Relaxed structures from a DFT study of Cd at the Σ5 (210)[001] symmetric tilt grain boundary in fcc Al

They can include metastable forms and reference structures, such as a clean host or a free molecule. Learned potentials proposed many of the starting structures, and made any amorphous part.

A slab (Al159Cd), relaxed in r2SCAN with the first 25 atoms held:
160
Lattice="9.9866 4.4662 0 0 8.9323 0 0 0 40.95" pbc="T T F"
Al 3.992 1.818 18.054
Al 1.994 6.284 18.054
Al 5.989 6.284 18.054
Al 9.984 6.283 18.054
Al 7.986 10.75 18.054
Al 1.994 3.62 18.771
Al 5.989 3.62 18.771
Al 3.992 8.086 18.771
Al 7.986 8.086 18.771
Al 9.984 12.552 18.771
Al 1.994 0.985 20.053
Al 3.992 5.451 20.053
Al 7.986 5.451 20.053
Al 5.989 9.917 20.053
Al 9.984 9.917 20.053
Al 1.994 3.634 21.32
Al 5.989 3.634 21.32
Al 3.992 8.1 21.32
Al 7.986 8.1 21.32
Al 9.984 12.566 21.32
Al 3.992 1.835 22.014
Al 1.994 6.3 22.014
Al 5.989 6.3 22.014
Al 9.984 6.3 22.014
Al 7.986 10.767 22.014
Al 0.004 0.953 6.478
Al 2.001 5.419 6.478
Al 5.995 5.42 6.478
Al 3.997 9.885 6.477
Al 7.991 9.885 6.479
Al 2.003 2.746 7.155
Al 5.998 2.746 7.156
Al 0.006 7.213 7.156
Al 4.001 7.213 7.156
Al 7.995 7.212 7.156
Al 0.002 4.5 8.162
Al 3.997 4.5 8.162
Al 7.992 4.5 8.162
Al 2 8.966 8.163
Al 5.994 8.966 8.163
Al 0.002 1.832 9.058
Al 3.996 1.832 9.057
Al 2 6.298 9.058
Al 5.994 6.298 9.058
Al 7.991 10.764 9.058
Al 1.998 3.571 9.944
Al 5.993 3.571 9.944
Al 0.001 8.037 9.944
Al 3.995 8.037 9.944
Al 7.99 8.037 9.944
Al 0.003 5.353 10.843
Al 3.997 5.353 10.843
Al 7.992 5.353 10.843
Al 2 9.819 10.843
Al 5.994 9.819 10.843
Al 0.003 2.674 11.734
Al 3.998 2.674 11.733
Al 2 7.141 11.734
Al 5.994 7.14 11.734
Al 7.992 11.607 11.734
Al 0 -0.001 12.632
Al 1.998 4.466 12.632
Al 5.992 4.466 12.633
Al 3.994 8.932 12.632
Al 7.989 8.931 12.632
Al 1.994 1.796 13.537
Al 3.992 6.263 13.537
Al 7.986 6.262 13.537
Al 5.989 10.729 13.537
Al 9.983 10.729 13.537
Al 3.993 3.597 14.437
Al 7.987 3.597 14.436
Al 1.996 8.063 14.437
Al 5.99 8.063 14.437
Al 9.985 8.062 14.437
Al 1.995 5.391 15.328
Al 5.989 5.391 15.328
Al 9.984 5.391 15.328
Al 3.992 9.857 15.327
Al 7.987 9.857 15.328
Al 1.996 2.698 16.187
Al 5.991 2.699 16.186
Al 3.993 7.165 16.186
Al 7.988 7.164 16.186
Al 9.985 11.631 16.186
Al 3.991 4.516 17.129
Al 7.986 4.516 17.129
Al 1.995 8.982 17.129
Al 5.988 8.982 17.129
Al 9.983 8.982 17.13
Al 3.991 4.534 22.957
Al 7.986 4.532 22.956
Al 1.994 9 22.955
Al 5.989 9 22.955
Al 9.982 8.998 22.957
Al 1.993 2.712 23.895
Al 5.987 2.713 23.894
Al 3.992 7.18 23.894
Al 7.984 7.177 23.895
Al 9.983 11.644 23.896
Al 1.989 5.409 24.752
Al 5.982 5.407 24.753
Al 9.977 5.407 24.754
Al 3.986 9.874 24.756
Al 7.98 9.874 24.753
Al 7.984 3.617 25.648
Al 1.99 8.084 25.647
Al 3.987 3.617 25.652
Al 5.986 8.084 25.652
Al 9.979 8.082 25.651
Al 1.991 1.815 26.545
Al 3.989 6.282 26.544
Al 7.986 6.28 26.546
Al 5.99 10.747 26.543
Al 9.982 10.747 26.546
Al 1.985 4.489 27.44
Al 5.984 4.487 27.437
Al 9.978 4.49 27.443
Al 3.986 8.954 27.438
Al 7.985 8.955 27.441
Al 3.986 2.693 28.342
Al 1.987 7.16 28.342
Al 5.987 7.159 28.341
Al 7.985 11.625 28.342
Al 9.98 7.162 28.352
Al 1.985 0.902 29.236
Al 3.989 5.367 29.228
Al 7.985 5.37 29.238
Al 5.979 9.833 29.227
Al 9.979 9.83 29.247
Al 1.995 3.583 30.125
Al 5.984 3.577 30.124
Al 3.985 8.043 30.123
Al 7.976 8.047 30.125
Al 9.978 12.513 30.135
Al 3.981 1.794 31.022
Al 1.985 6.263 31.024
Al 5.981 6.26 31.024
Al 9.975 6.274 31.049
Al 7.976 10.73 31.026
Al 3.986 4.523 31.91
Al 7.975 4.517 31.912
Al 1.986 8.983 31.913
Al 5.973 8.988 31.911
Al 9.972 8.991 31.935
Al 1.995 2.717 32.8
Al 5.97 2.727 32.794
Al 3.988 7.192 32.794
Al 7.965 7.186 32.801
Al 9.973 11.649 32.819
Al 2.011 5.447 33.797
Al 5.974 5.432 33.812
Al 9.973 5.381 33.805
Al 3.985 9.899 33.814
Al 7.943 9.913 33.792
Al 3.979 3.63 34.498
Al 7.957 3.629 34.497
Al 2.007 8.094 34.495
Al 5.983 8.098 34.498
Cd 9.975 8.079 34.757

A slab (Al159Cd), relaxed in r2SCAN with the first 25 atoms held:
160
Lattice="9.9866 4.4662 0 0 8.9323 0 0 0 40.95" pbc="T T F"
Al 3.992 1.818 18.054
Al 1.994 6.284 18.054
Al 5.989 6.284 18.054
Al 9.984 6.283 18.054
Al 7.986 10.75 18.054
Al 1.994 3.62 18.771
Al 5.989 3.62 18.771
Al 3.992 8.086 18.771
Al 7.986 8.086 18.771
Al 9.984 12.552 18.771
Al 1.994 0.985 20.053
Al 3.992 5.451 20.053
Al 7.986 5.451 20.053
Al 5.989 9.917 20.053
Al 9.984 9.917 20.053
Al 1.994 3.634 21.32
Al 5.989 3.634 21.32
Al 3.992 8.1 21.32
Al 7.986 8.1 21.32
Al 9.984 12.566 21.32
Al 3.992 1.835 22.014
Al 1.994 6.3 22.014
Al 5.989 6.3 22.014
Al 9.984 6.3 22.014
Al 7.986 10.767 22.014
Al 0.002 0.955 6.479
Al 1.999 5.421 6.479
Al 5.994 5.42 6.478
Al 3.997 9.887 6.478
Al 7.992 9.887 6.479
Al 2.003 2.748 7.157
Al 5.997 2.748 7.156
Al 0.005 7.214 7.156
Al 4 7.214 7.157
Al 7.994 7.214 7.156
Al 0.001 4.502 8.163
Al 3.996 4.501 8.163
Al 7.99 4.502 8.163
Al 1.999 8.968 8.163
Al 5.993 8.968 8.162
Al 0.001 1.834 9.058
Al 3.996 1.834 9.058
Al 1.998 6.3 9.058
Al 5.993 6.3 9.058
Al 7.99 10.766 9.058
Al 1.998 3.572 9.945
Al 5.992 3.572 9.944
Al 0 8.039 9.945
Al 3.995 8.039 9.945
Al 7.99 8.039 9.944
Al 0.002 5.354 10.844
Al 3.997 5.354 10.844
Al 7.991 5.354 10.843
Al 2 9.82 10.844
Al 5.994 9.82 10.843
Al 0.002 2.676 11.734
Al 3.997 2.676 11.734
Al 2 7.142 11.734
Al 5.995 7.142 11.734
Al 7.992 11.608 11.734
Al -0.001 0.001 12.633
Al 1.997 4.466 12.633
Al 5.992 4.466 12.632
Al 3.994 8.933 12.632
Al 7.989 8.933 12.632
Al 1.994 1.797 13.538
Al 3.991 6.264 13.538
Al 7.986 6.264 13.538
Al 5.989 10.73 13.537
Al 9.983 10.73 13.537
Al 3.993 3.598 14.437
Al 7.987 3.598 14.437
Al 1.995 8.064 14.437
Al 5.99 8.064 14.437
Al 9.985 8.064 14.437
Al 1.995 5.391 15.328
Al 5.99 5.391 15.328
Al 9.984 5.391 15.328
Al 3.993 9.858 15.327
Al 7.987 9.858 15.327
Al 1.996 2.699 16.187
Al 5.991 2.699 16.186
Al 3.994 7.166 16.187
Al 7.988 7.165 16.187
Al 9.985 11.631 16.186
Al 3.992 4.516 17.13
Al 7.986 4.516 17.129
Al 1.994 8.983 17.13
Al 5.989 8.982 17.127
Al 9.983 8.982 17.129
Al 3.991 4.533 22.955
Al 7.985 4.534 22.957
Al 1.994 9.001 22.956
Al 5.987 8.999 22.955
Al 9.982 8.998 22.957
Al 1.994 2.713 23.893
Al 5.986 2.713 23.894
Al 3.991 7.179 23.895
Al 7.985 7.179 23.896
Al 9.982 11.645 23.894
Al 1.987 5.409 24.751
Al 5.983 5.41 24.755
Al 9.978 5.407 24.753
Al 3.985 9.874 24.754
Al 7.98 9.875 24.751
Al 3.986 3.62 25.649
Al 1.99 8.083 25.648
Al 5.986 8.085 25.646
Al 9.98 8.084 25.65
Al 7.982 3.617 25.65
Al 1.99 1.815 26.545
Al 3.989 6.281 26.544
Al 7.987 6.281 26.545
Al 5.987 10.747 26.545
Al 9.981 10.747 26.544
Al 1.986 4.489 27.44
Al 5.986 4.489 27.438
Al 9.978 4.487 27.439
Al 3.983 8.955 27.44
Al 7.983 8.954 27.442
Al 3.989 2.695 28.338
Al 1.986 7.161 28.344
Al 5.982 7.163 28.338
Al 7.986 11.627 28.343
Al 9.982 7.157 28.351
Al 1.99 0.902 29.229
Al 3.986 5.367 29.235
Al 7.979 5.368 29.229
Al 5.984 9.832 29.235
Al 9.978 9.836 29.235
Al 1.987 3.583 30.127
Al 5.988 3.581 30.127
Al 3.98 8.047 30.124
Al 7.981 8.05 30.127
Al 9.977 12.519 30.141
Al 3.981 1.798 31.016
Al 1.978 6.266 31.031
Al 5.981 6.262 31.018
Al 9.974 6.266 31.033
Al 7.982 10.733 31.03
Al 3.977 4.515 31.908
Al 7.973 4.528 31.922
Al 1.987 8.995 31.924
Al 5.982 8.983 31.908
Al 9.972 9 31.924
Al 1.959 2.725 32.812
Al 5.962 2.724 32.783
Al 3.997 7.189 32.789
Al 7.998 7.191 32.809
Al 9.975 11.69 32.837
Al 2.011 5.439 33.806
Al 5.975 5.438 33.799
Al 3.983 9.903 33.801
Al 7.944 9.903 33.806
Cd 9.969 5.48 34.434
Al 3.985 3.626 34.488
Al 7.903 3.592 34.503
Al 2.057 8.062 34.503
Al 5.976 8.092 34.488
Al 9.973 8.231 34.533

A slab (Al160), relaxed in r2SCAN with the first 25 atoms held:
160
Lattice="9.9866 4.4662 0 0 8.9323 0 0 0 40.95" pbc="T T F"
Al 3.992 1.818 18.054
Al 1.994 6.284 18.054
Al 5.989 6.284 18.054
Al 9.984 6.283 18.054
Al 7.986 10.75 18.054
Al 1.994 3.62 18.771
Al 5.989 3.62 18.771
Al 3.992 8.086 18.771
Al 7.986 8.086 18.771
Al 9.984 12.552 18.771
Al 1.994 0.985 20.053
Al 3.992 5.451 20.053
Al 7.986 5.451 20.053
Al 5.989 9.917 20.053
Al 9.984 9.917 20.053
Al 1.994 3.634 21.32
Al 5.989 3.634 21.32
Al 3.992 8.1 21.32
Al 7.986 8.1 21.32
Al 9.984 12.566 21.32
Al 3.992 1.835 22.014
Al 1.994 6.3 22.014
Al 5.989 6.3 22.014
Al 9.984 6.3 22.014
Al 7.986 10.767 22.014
Al 9.985 8.085 5.646
Al 1.944 5.386 6.422
Al 8.039 9.853 6.417
Al -0.001 1.001 6.471
Al 5.967 5.397 6.478
Al 4.019 9.86 6.476
Al 6.008 2.725 7.144
Al 3.984 7.189 7.145
Al 2.068 2.702 7.242
Al 0.002 7.245 7.166
Al 7.921 7.17 7.244
Al 3.97 4.48 8.131
Al 6.014 8.945 8.132
Al 7.978 4.497 8.151
Al 2.005 8.962 8.152
Al 9.985 8.966 8.253
Al 2.004 6.287 9.037
Al 7.983 10.754 9.036
Al 4.028 1.806 9.075
Al 5.958 6.272 9.077
Al 9.985 6.283 9.077
Al 5.987 3.568 9.943
Al 3.999 8.034 9.947
Al 9.983 12.496 9.933
Al 2.007 3.554 9.968
Al 7.981 8.023 9.965
Al 3.985 5.344 10.838
Al 7.984 5.346 10.842
Al 2.002 9.812 10.839
Al 6.003 9.809 10.834
Al -0.001 5.37 10.866
Al 0.001 2.672 11.746
Al 3.998 2.674 11.747
Al 2.005 7.139 11.725
Al 5.989 7.137 11.747
Al 7.984 11.609 11.721
Al 2 4.471 12.64
Al 5.989 4.464 12.634
Al 9.984 4.469 12.629
Al 3.994 8.933 12.636
Al 7.984 8.936 12.64
Al 1.996 1.795 13.543
Al 3.991 6.263 13.538
Al 7.987 6.263 13.54
Al 5.991 10.728 13.536
Al 9.983 10.737 13.539
Al 3.995 3.598 14.442
Al 7.983 3.6 14.435
Al 1.998 8.065 14.436
Al 5.989 8.065 14.441
Al 9.983 8.067 14.433
Al 1.994 5.391 15.328
Al 5.988 5.391 15.327
Al 9.984 5.392 15.327
Al 3.994 9.857 15.329
Al 7.985 9.859 15.327
Al 1.995 2.698 16.186
Al 5.993 2.697 16.187
Al 3.991 7.163 16.186
Al 7.989 7.166 16.183
Al 9.985 11.635 16.188
Al 3.991 4.517 17.132
Al 7.985 4.516 17.13
Al 1.996 8.982 17.129
Al 5.99 8.985 17.13
Al 9.984 8.983 17.128
Al 3.991 4.534 22.957
Al 7.986 4.532 22.957
Al 1.995 9.002 22.953
Al 5.99 8.998 22.956
Al 9.982 8.999 22.956
Al 1.997 2.712 23.897
Al 5.987 2.714 23.896
Al 3.995 7.18 23.893
Al 7.985 7.177 23.894
Al 9.985 11.644 23.899
Al 1.992 5.41 24.753
Al 5.984 5.406 24.751
Al 9.981 5.407 24.752
Al 3.987 9.873 24.756
Al 7.983 9.874 24.756
Al 7.987 3.615 25.645
Al 1.991 8.085 25.644
Al 9.983 8.083 25.649
Al 3.986 3.616 25.655
Al 5.99 8.084 25.654
Al 1.993 1.817 26.547
Al 3.994 6.282 26.542
Al 7.988 6.281 26.544
Al 5.989 10.747 26.538
Al 9.985 10.741 26.551
Al 1.989 4.485 27.447
Al 5.987 4.487 27.432
Al 9.982 4.49 27.438
Al 3.987 8.953 27.435
Al 7.988 8.954 27.45
Al 3.986 2.688 28.349
Al 1.988 7.157 28.333
Al 5.993 7.158 28.347
Al 7.991 11.621 28.331
Al 9.984 7.163 28.352
Al 1.992 0.901 29.229
Al 3.996 5.365 29.225
Al 7.986 5.369 29.231
Al 5.979 9.833 29.221
Al 9.983 9.815 29.272
Al 1.991 3.58 30.148
Al 5.988 3.569 30.116
Al 3.989 8.034 30.115
Al 7.989 8.042 30.147
Al 9.983 12.51 30.121
Al 3.966 1.797 31.036
Al 1.981 6.264 31.009
Al 6.007 6.264 31.037
Al 9.98 6.27 31.032
Al 7.989 10.732 31.009
Al 4.002 4.522 31.883
Al 7.977 4.508 31.892
Al 1.995 8.972 31.896
Al 5.967 8.985 31.883
Al 9.975 8.968 32.045
Al 5.959 2.726 32.781
Al 4.01 7.193 32.776
Al 9.979 11.63 32.82
Al 1.937 2.729 32.868
Al 8.034 7.195 32.872
Al 9.978 5.349 33.739
Al 2.054 5.449 33.715
Al 7.912 9.915 33.711
Al 5.998 5.439 33.806
Al 3.972 9.906 33.806
Al 3.979 3.647 34.477
Al 7.958 3.623 34.482
Al 2.018 8.083 34.479
Al 5.99 8.117 34.477
